Relaxed crystal structures

Na16W7TeO32 (P-43m), relaxed in r2SCAN:
{"group": "P-43m", "cell": {"a": 9.094}, "sites": [["Te", "1a", 0, 0, 0], ["W", "3c", 0, 0.5, 0.5], ["W", "4e", 0.2503, 0.2503, 0.2503], ["Na", "4e", 0.625, 0.625, 0.625], ["Na", "12i", 0.1248, 0.1248, 0.6243], ["O", "4e", 0.8843, 0.8843, 0.8843], ["O", "12i", 0.3867, 0.3867, 0.8867], ["O", "4e", 0.3636, 0.3636, 0.3636], ["O", "12i", 0.8631, 0.8631, 0.3634]]}

Ca8W7TeO32 (P-4), relaxed in r2SCAN:
{"group": "P-4", "cell": {"a": 7.418, "c": 11.342}, "sites": [["Te", "1a", 0, 0, 0], ["W", "1c", 0.5, 0.5, 0], ["W", "2g", 0, 0.5, 0.4998], ["W", "4h", 0.2508, 0.2485, 0.7513], ["Ca", "1b", 0, 0, 0.5], ["Ca", "1d", 0.5, 0.5, 0.5], ["Ca", "2g", 0, 0.5, -0.0015], ["Ca", "4h", 0.2515, 0.2497, 0.2505], ["O", "4h", 0.0402, 0.2035, 0.0869], ["O", "4h", 0.5416, 0.6976, 0.0863], ["O", "4h", 0.0449, 0.6971, 0.5857], ["O", "4h", 0.1977, 0.4551, 0.4144], ["O", "4h", 0.2939, 0.4453, 0.6648], ["O", "4h", 0.2071, 0.0526, 0.664], ["O", "4h", 0.0516, 0.2928, 0.8359], ["O", "4h", 0.4501, 0.206, 0.8359]]}

Ca7LaW7SbO32 (P-4), relaxed in r2SCAN:
{"group": "P-4", "cell": {"a": 7.449, "c": 11.345}, "sites": [["Sb", "1a", 0, 0, 0], ["W", "1c", 0.5, 0.5, 0], ["W", "2g", 0, 0.5, 0.503], ["W", "4h", 0.2489, 0.2448, 0.7616], ["La", "1b", 0, 0, 0.5], ["Ca", "1d", 0.5, 0.5, 0.5], ["Ca", "2g", 0, 0.5, 0.0033], ["Ca", "4h", 0.2505, 0.2507, 0.2421], ["O", "4h", 0.0215, 0.2088, 0.0944], ["O", "4h", 0.5344, 0.6983, 0.086], ["O", "4h", 0.0543, 0.6965, 0.5877], ["O", "4h", 0.1942, 0.4464, 0.4186], ["O", "4h", 0.2914, 0.4344, 0.6691], ["O", "4h", 0.2089, 0.0562, 0.6657], ["O", "4h", 0.0454, 0.2968, 0.8387], ["O", "4h", 0.4574, 0.2119, 0.8378]]}

Cs8W3TeO16 (Pm), relaxed in r2SCAN:
{"group": "Pm", "cell": {"a": 8.555, "b": 6.604, "c": 11.692, "beta": 89.99}, "sites": [["Te", "1a", 0.2221, 0, 0.4203], ["W", "1a", 0.7202, 0, 0.0781], ["W", "1b", 0.7773, 0.5, 0.5794], ["W", "1b", 0.2764, 0.5, 0.9214], ["Cs", "1a", 0.668, 0, 0.4185], ["Cs", "1a", 0.1685, 0, 0.0827], ["Cs", "1b", 0.3293, 0.5, 0.585], ["Cs", "1b", 0.8285, 0.5, 0.9173], ["Cs", "1a", 0.9917, 0, 0.7099], ["Cs", "1a", 0.4922, 0, 0.7914], ["Cs", "1b", 0.0028, 0.5, 0.2907], ["Cs", "1b", 0.506, 0.5, 0.2082], ["O", "1a", 0.0093, 0, 0.4205], ["O", "1a", 0.5126, 0, 0.0747], ["O", "1b", 0.985, 0.5, 0.5767], ["O", "1b", 0.4841, 0.5, 0.9228], ["O", "1a", 0.3012, 0, 0.5656], ["O", "1a", 0.7958, 0, 0.9357], ["O", "1b", 0.7021, 0.5, 0.4369], ["O", "1b", 0.2024, 0.5, 0.0642], ["O", "2c", 0.2954, 0.2254, 0.3479], ["O", "2c", 0.7889, 0.2211, 0.1497], ["O", "2c", 0.7085, 0.2791, 0.6512], ["O", "2c", 0.2068, 0.2791, 0.8501]]}

Cs2TeO3 (P-3), no spin, relaxed in r2SCAN:
{"group": "P-3", "cell": {"a": 6.808, "c": 7.967}, "sites": [["Cs", "1a", 0, 0, 0], ["Cs", "1b", 0, 0, 0.5], ["Cs", "2d", "1/3", "2/3", 0.6365], ["Te", "2d", "1/3", "2/3", 0.1623], ["O", "6g", 0.2508, 0.8585, 0.2677]]}

Na2TeO3 (P-3), no spin, relaxed in r2SCAN:
{"group": "P-3", "cell": {"a": 5.765, "c": 6.305}, "sites": [["Na", "1a", 0, 0, 0], ["Na", "1b", 0, 0, 0.5], ["Na", "2d", "1/3", "2/3", 0.6104], ["Te", "2d", "1/3", "2/3", 0.1286], ["O", "6g", 0.2884, 0.9279, 0.2669]]}

Sc7HfW11SbO48 (P1), relaxed in r2SCAN:
{"group": "P1", "cell": {"a": 9.723, "b": 13.371, "c": 9.616, "alpha": 89.85, "beta": 89.96, "gamma": 89.82}, "sites": [["Sb", "1a", 0.2477, -0.0046, 0.4785], ["Hf", "1a", 0.4611, 0.1177, 0.7476], ["Sc", "1a", 0.4646, 0.3802, 0.2479], ["Sc", "1a", 0.034, 0.621, 0.2488], ["Sc", "1a", 0.038, 0.8812, 0.749], ["Sc", "1a", 0.5326, 0.6195, 0.7501], ["Sc", "1a", 0.9664, 0.3821, 0.7498], ["Sc", "1a", 0.5321, 0.881, 0.2571], ["Sc", "1a", 0.9693, 0.1173, 0.2574], ["W", "1a", 0.2504, 0.498, 0.9741], ["W", "1a", 0.7507, 0.0016, 0.5268], ["W", "1a", 0.7491, 0.5015, 0.0249], ["W", "1a", 0.1169, 0.3558, 0.3946], ["W", "1a", 0.382, 0.6428, 0.3943], ["W", "1a", 0.1178, 0.1458, 0.8981], ["W", "1a", 0.3783, 0.8548, 0.8987], ["W", "1a", 0.8798, 0.6455, 0.6046], ["W", "1a", 0.6189, 0.3557, 0.6053], ["W", "1a", 0.881, 0.8573, 0.104], ["W", "1a", 0.6217, 0.1436, 0.1053], ["O", "1a", 0.1139, 0.0652, 0.3817], ["O", "1a", 0.375, 0.9376, 0.3604], ["O", "1a", 0.3383, 0.0917, 0.5877], ["O", "1a", 0.179, 0.8983, 0.5983], ["O", "1a", 0.1287, 0.4386, 0.865], ["O", "1a", 0.3751, 0.5605, 0.8716], ["O", "1a", 0.8828, 0.9434, 0.6236], ["O", "1a", 0.6289, 0.0586, 0.643], ["O", "1a", 0.8712, 0.5609, 0.1332], ["O", "1a", 0.6247, 0.4386, 0.1277], ["O", "1a", 0.3313, 0.4062, 0.0799], ["O", "1a", 0.1665, 0.5863, 0.0819], ["O", "1a", 0.6677, 0.5924, 0.9177], ["O", "1a", 0.8326, 0.413, 0.9161], ["O", "1a", 0.669, 0.9103, 0.4239], ["O", "1a", 0.8194, 0.0947, 0.4164], ["O", "1a", 0.0927, 0.1387, 0.0795], ["O", "1a", 0.415, 0.8532, 0.0777], ["O", "1a", 0.0895, 0.3558, 0.5774], ["O", "1a", 0.4063, 0.634, 0.5771], ["O", "1a", 0.9035, 0.8672, 0.9214], ["O", "1a", 0.5878, 0.1413, 0.922], ["O", "1a", 0.9109, 0.6463, 0.4229], ["O", "1a", 0.5906, 0.3623, 0.4241], ["O", "1a", 0.0109, 0.265, 0.315], ["O", "1a", 0.4914, 0.736, 0.3246], ["O", "1a", 0.0111, 0.2401, 0.826], ["O", "1a", 0.4779, 0.7616, 0.8145], ["O", "1a", 0.9798, 0.7386, 0.6869], ["O", "1a", 0.5144, 0.2589, 0.6803], ["O", "1a", 0.988, 0.7605, 0.1717], ["O", "1a", 0.5192, 0.2376, 0.1849], ["O", "1a", 0.0741, 0.475, 0.3267], ["O", "1a", 0.424, 0.5264, 0.3171], ["O", "1a", 0.0762, 0.0299, 0.8226], ["O", "1a", 0.4214, 0.9756, 0.83], ["O", "1a", 0.9245, 0.5267, 0.6736], ["O", "1a", 0.5757, 0.4711, 0.6822], ["O", "1a", 0.9249, 0.9725, 0.1829], ["O", "1a", 0.5803, 0.026, 0.1768], ["O", "1a", 0.2936, 0.3311, 0.3608], ["O", "1a", 0.2071, 0.6707, 0.3582], ["O", "1a", 0.2961, 0.1723, 0.8642], ["O", "1a", 0.2006, 0.8314, 0.8788], ["O", "1a", 0.702, 0.6678, 0.6347], ["O", "1a", 0.7947, 0.3304, 0.6364], ["O", "1a", 0.7065, 0.8311, 0.1414], ["O", "1a", 0.7978, 0.1676, 0.1334]]}

Lu7HfW11SbO48 (P1), relaxed in r2SCAN:
{"group": "P1", "cell": {"a": 9.985, "b": 13.749, "c": 9.863, "alpha": 89.87, "beta": 90.06, "gamma": 89.89}, "sites": [["Sb", "1a", 0.2483, 1.0018, 0.4777], ["Hf", "1a", 0.4616, 0.115, 0.7468], ["Lu", "1a", 0.4637, 0.3784, 0.2484], ["Lu", "1a", 0.033, 0.6215, 0.249], ["Lu", "1a", 0.0351, 0.8834, 0.7472], ["Lu", "1a", 0.531, 0.6176, 0.7509], ["Lu", "1a", 0.9647, 0.3804, 0.7499], ["Lu", "1a", 0.5302, 0.8835, 0.2564], ["Lu", "1a", 0.9688, 0.1197, 0.2556], ["W", "1a", 0.2486, 0.4979, 0.9734], ["W", "1a", 0.746, 0.0068, 0.5295], ["W", "1a", 0.7488, 0.4998, 0.0272], ["W", "1a", 0.1123, 0.3563, 0.391], ["W", "1a", 0.3843, 0.6422, 0.3915], ["W", "1a", 0.1244, 0.1442, 0.8981], ["W", "1a", 0.3834, 0.8582, 0.8925], ["W", "1a", 0.8808, 0.6442, 0.6067], ["W", "1a", 0.6097, 0.3508, 0.6129], ["W", "1a", 0.883, 0.8596, 0.1065], ["W", "1a", 0.6206, 0.1424, 0.0973], ["O", "1a", 0.121, 0.0762, 0.3885], ["O", "1a", 0.3685, 0.9451, 0.3593], ["O", "1a", 0.3436, 0.0888, 0.5908], ["O", "1a", 0.1742, 0.9073, 0.5894], ["O", "1a", 0.1321, 0.4394, 0.8653], ["O", "1a", 0.3685, 0.5612, 0.8748], ["O", "1a", 0.872, 0.9484, 0.6258], ["O", "1a", 0.6285, 0.0648, 0.6416], ["O", "1a", 0.8663, 0.5597, 0.1324], ["O", "1a", 0.6294, 0.4382, 0.1286], ["O", "1a", 0.3295, 0.4092, 0.076], ["O", "1a", 0.1644, 0.5824, 0.0784], ["O", "1a", 0.6675, 0.5867, 0.9219], ["O", "1a", 0.8322, 0.4141, 0.9223], ["O", "1a", 0.6642, 0.9185, 0.43], ["O", "1a", 0.8177, 0.0942, 0.4198], ["O", "1a", 0.0983, 0.1394, 0.075], ["O", "1a", 0.4177, 0.857, 0.0676], ["O", "1a", 0.0832, 0.3528, 0.5686], ["O", "1a", 0.4079, 0.6334, 0.5696], ["O", "1a", 0.9042, 0.8691, 0.9285], ["O", "1a", 0.5845, 0.1382, 0.9191], ["O", "1a", 0.9111, 0.6465, 0.4298], ["O", "1a", 0.5815, 0.3565, 0.4361], ["O", "1a", 0.0065, 0.2719, 0.3079], ["O", "1a", 0.488, 0.735, 0.3241], ["O", "1a", 0.0245, 0.2379, 0.8272], ["O", "1a", 0.4773, 0.7648, 0.8132], ["O", "1a", 0.9752, 0.7367, 0.6873], ["O", "1a", 0.5105, 0.2553, 0.6866], ["O", "1a", 0.9858, 0.7644, 0.1707], ["O", "1a", 0.5238, 0.2351, 0.1755], ["O", "1a", 0.0742, 0.4741, 0.3298], ["O", "1a", 0.4265, 0.5292, 0.3161], ["O", "1a", 0.0757, 0.0327, 0.8264], ["O", "1a", 0.4292, 0.9746, 0.8235], ["O", "1a", 0.9264, 0.5288, 0.6732], ["O", "1a", 0.566, 0.4635, 0.6862], ["O", "1a", 0.9293, 0.9708, 0.1844], ["O", "1a", 0.5801, 0.0293, 0.1706], ["O", "1a", 0.2838, 0.3308, 0.3576], ["O", "1a", 0.2139, 0.6688, 0.3569], ["O", "1a", 0.2994, 0.1639, 0.8628], ["O", "1a", 0.2102, 0.8371, 0.8713], ["O", "1a", 0.7073, 0.6633, 0.6354], ["O", "1a", 0.7818, 0.3291, 0.6434], ["O", "1a", 0.7131, 0.8351, 0.1445], ["O", "1a", 0.7929, 0.1641, 0.1243]]}

Lu7SnW11SbO48 (P1), relaxed in r2SCAN:
{"group": "P1", "cell": {"a": 9.959, "b": 13.686, "c": 9.838, "alpha": 90.08, "beta": 90.19, "gamma": 89.73}, "sites": [["Sb", "1a", 0.2523, 0.0085, 0.4848], ["Sn", "1a", 0.4613, 0.1138, 0.7489], ["Lu", "1a", 0.4635, 0.3768, 0.2488], ["Lu", "1a", 0.0336, 0.6216, 0.2482], ["Lu", "1a", 0.0358, 0.8837, 0.7454], ["Lu", "1a", 0.5322, 0.616, 0.7512], ["Lu", "1a", 0.9643, 0.378, 0.7497], ["Lu", "1a", 0.53, 0.8855, 0.2571], ["Lu", "1a", 0.9688, 0.1201, 0.2558], ["W", "1a", 0.2479, 0.4991, 0.9739], ["W", "1a", 0.7446, 0.0078, 0.5282], ["W", "1a", 0.7501, 0.4956, 0.0273], ["W", "1a", 0.1134, 0.3558, 0.3904], ["W", "1a", 0.3836, 0.6433, 0.3919], ["W", "1a", 0.1332, 0.1437, 0.901], ["W", "1a", 0.3829, 0.8585, 0.8923], ["W", "1a", 0.8801, 0.6431, 0.6057], ["W", "1a", 0.6091, 0.3461, 0.6139], ["W", "1a", 0.8798, 0.8598, 0.1041], ["W", "1a", 0.6217, 0.1417, 0.0885], ["O", "1a", 0.1246, 0.0761, 0.3843], ["O", "1a", 0.3828, 0.9533, 0.3749], ["O", "1a", 0.3278, 0.1057, 0.5992], ["O", "1a", 0.1748, 0.911, 0.589], ["O", "1a", 0.1246, 0.4411, 0.8721], ["O", "1a", 0.3665, 0.558, 0.8686], ["O", "1a", 0.8695, 0.9537, 0.6319], ["O", "1a", 0.6174, 0.0648, 0.6312], ["O", "1a", 0.8734, 0.5556, 0.1265], ["O", "1a", 0.6324, 0.438, 0.1351], ["O", "1a", 0.3299, 0.4103, 0.0764], ["O", "1a", 0.1712, 0.5879, 0.0796], ["O", "1a", 0.6673, 0.5828, 0.9226], ["O", "1a", 0.8269, 0.4065, 0.9213], ["O", "1a", 0.6746, 0.9155, 0.4251], ["O", "1a", 0.8181, 0.0957, 0.4203], ["O", "1a", 0.0992, 0.1425, 0.0767], ["O", "1a", 0.4114, 0.8656, 0.0689], ["O", "1a", 0.0855, 0.3556, 0.5686], ["O", "1a", 0.41, 0.6383, 0.5702], ["O", "1a", 0.9046, 0.8677, 0.9261], ["O", "1a", 0.5927, 0.1307, 0.9076], ["O", "1a", 0.9076, 0.6418, 0.4278], ["O", "1a", 0.5789, 0.3471, 0.4366], ["O", "1a", 0.0025, 0.273, 0.3097], ["O", "1a", 0.485, 0.7359, 0.3196], ["O", "1a", 0.0359, 0.2366, 0.8229], ["O", "1a", 0.4813, 0.7623, 0.8237], ["O", "1a", 0.9774, 0.7368, 0.6818], ["O", "1a", 0.5087, 0.2546, 0.695], ["O", "1a", 0.9819, 0.7646, 0.1719], ["O", "1a", 0.5224, 0.2361, 0.1605], ["O", "1a", 0.0793, 0.4741, 0.3266], ["O", "1a", 0.4255, 0.528, 0.3203], ["O", "1a", 0.0854, 0.0306, 0.8317], ["O", "1a", 0.4274, 0.9722, 0.8133], ["O", "1a", 0.924, 0.5277, 0.6755], ["O", "1a", 0.5684, 0.4623, 0.6809], ["O", "1a", 0.9254, 0.9719, 0.1815], ["O", "1a", 0.581, 0.031, 0.1683], ["O", "1a", 0.2838, 0.3262, 0.3553], ["O", "1a", 0.2121, 0.6698, 0.3603], ["O", "1a", 0.3113, 0.162, 0.8767], ["O", "1a", 0.211, 0.8329, 0.8677], ["O", "1a", 0.7072, 0.665, 0.6362], ["O", "1a", 0.782, 0.3239, 0.6427], ["O", "1a", 0.7087, 0.8357, 0.1384], ["O", "1a", 0.7929, 0.1651, 0.1205]]}

Lu7HfW11SbO48 (P1), relaxed in r2SCAN:
{"group": "P1", "cell": {"a": 7.468, "b": 11.097, "c": 11.112, "alpha": 89.78, "beta": 108.9, "gamma": 89.77}, "sites": [["Sb", "1a", 0.1592, 0.3847, 0.0588], ["Hf", "1a", 0.3283, 0.371, 0.4108], ["Lu", "1a", 0.6747, 0.3757, 0.0952], ["Lu", "1a", 0.6626, 0.6241, 0.5924], ["Lu", "1a", 0.3374, 0.6257, 0.9121], ["Lu", "1a", 0.8333, 0.8812, 0.4039], ["Lu", "1a", 0.1654, 0.8777, 0.0908], ["Lu", "1a", 0.1654, 0.1212, 0.5938], ["Lu", "1a", 0.8378, 0.1247, 0.9084], ["W", "1a", 0.0129, 0.1446, 0.2505], ["W", "1a", -0.0088, 0.8646, 0.7485], ["W", "1a", 0.4979, 0.6098, 0.2498], ["W", "1a", 0.5038, 0.3678, 0.7518], ["W", "1a", 0.8454, 0.3875, 0.4397], ["W", "1a", 0.8597, 0.6055, 0.9468], ["W", "1a", 0.1432, 0.6064, 0.5486], ["W", "1a", 0.6423, 0.8994, 0.0518], ["W", "1a", 0.3497, 0.8884, 0.4458], ["W", "1a", 0.3403, 0.1214, 0.9502], ["W", "1a", 0.643, 0.1097, 0.5562], ["O", "1a", 0.1729, 0.0454, 0.2157], ["O", "1a", 0.8458, 0.0485, 0.2818], ["O", "1a", 0.8171, 0.9624, 0.7703], ["O", "1a", 0.16, 0.9549, 0.7136], ["O", "1a", 0.7009, 0.5236, 0.2471], ["O", "1a", 0.3204, 0.5279, 0.2904], ["O", "1a", 0.3368, 0.4582, 0.7903], ["O", "1a", 0.6747, 0.4647, 0.726], ["O", "1a", 0.1504, 0.2085, 0.4071], ["O", "1a", 0.8712, 0.2106, 0.0992], ["O", "1a", 0.8626, 0.7904, 0.5994], ["O", "1a", 0.1319, 0.7892, 0.8956], ["O", "1a", 0.6131, 0.6998, 0.3867], ["O", "1a", 0.3812, 0.7038, 0.1139], ["O", "1a", 0.3677, 0.299, 0.6003], ["O", "1a", 0.6373, 0.2934, 0.8977], ["O", "1a", 0.2134, 0.3078, 0.226], ["O", "1a", 0.7943, 0.3007, 0.2968], ["O", "1a", 0.7845, 0.6853, 0.7957], ["O", "1a", 0.216, 0.6761, 0.7011], ["O", "1a", 0.7312, 0.8255, 0.2031], ["O", "1a", 0.2616, 0.8192, 0.2946], ["O", "1a", 0.2879, 0.1855, 0.7929], ["O", "1a", 0.7163, 0.1914, 0.7028], ["O", "1a", 0.3914, 0.4669, 0.0739], ["O", "1a", 0.6168, 0.4382, 0.4563], ["O", "1a", 0.6358, 0.5539, 0.9652], ["O", "1a", 0.3682, 0.5412, 0.5405], ["O", "1a", 0.8668, 0.9515, 0.034], ["O", "1a", 0.131, 0.9519, 0.4613], ["O", "1a", 0.1268, 0.0365, 0.9456], ["O", "1a", 0.8637, 0.0524, 0.5392], ["O", "1a", 0.9341, 0.4576, 0.0745], ["O", "1a", 0.0723, 0.4535, 0.4229], ["O", "1a", 0.0711, 0.5301, 0.9192], ["O", "1a", 0.9214, 0.5378, 0.563], ["O", "1a", 0.4344, 0.9714, 0.0848], ["O", "1a", 0.5606, 0.9603, 0.4212], ["O", "1a", 0.5592, 0.0494, 0.9289], ["O", "1a", 0.4379, 0.0346, 0.5837], ["O", "1a", 0.088, 0.2576, 0.9421], ["O", "1a", 0.9441, 0.2825, 0.5593], ["O", "1a", 0.9577, 0.7146, 0.0608], ["O", "1a", 0.0502, 0.7184, 0.4349], ["O", "1a", 0.543, 0.7877, 0.9394], ["O", "1a", 0.4429, 0.7748, 0.5598], ["O", "1a", 0.4491, 0.2284, 0.0691], ["O", "1a", 0.5363, 0.2172, 0.4374]]}
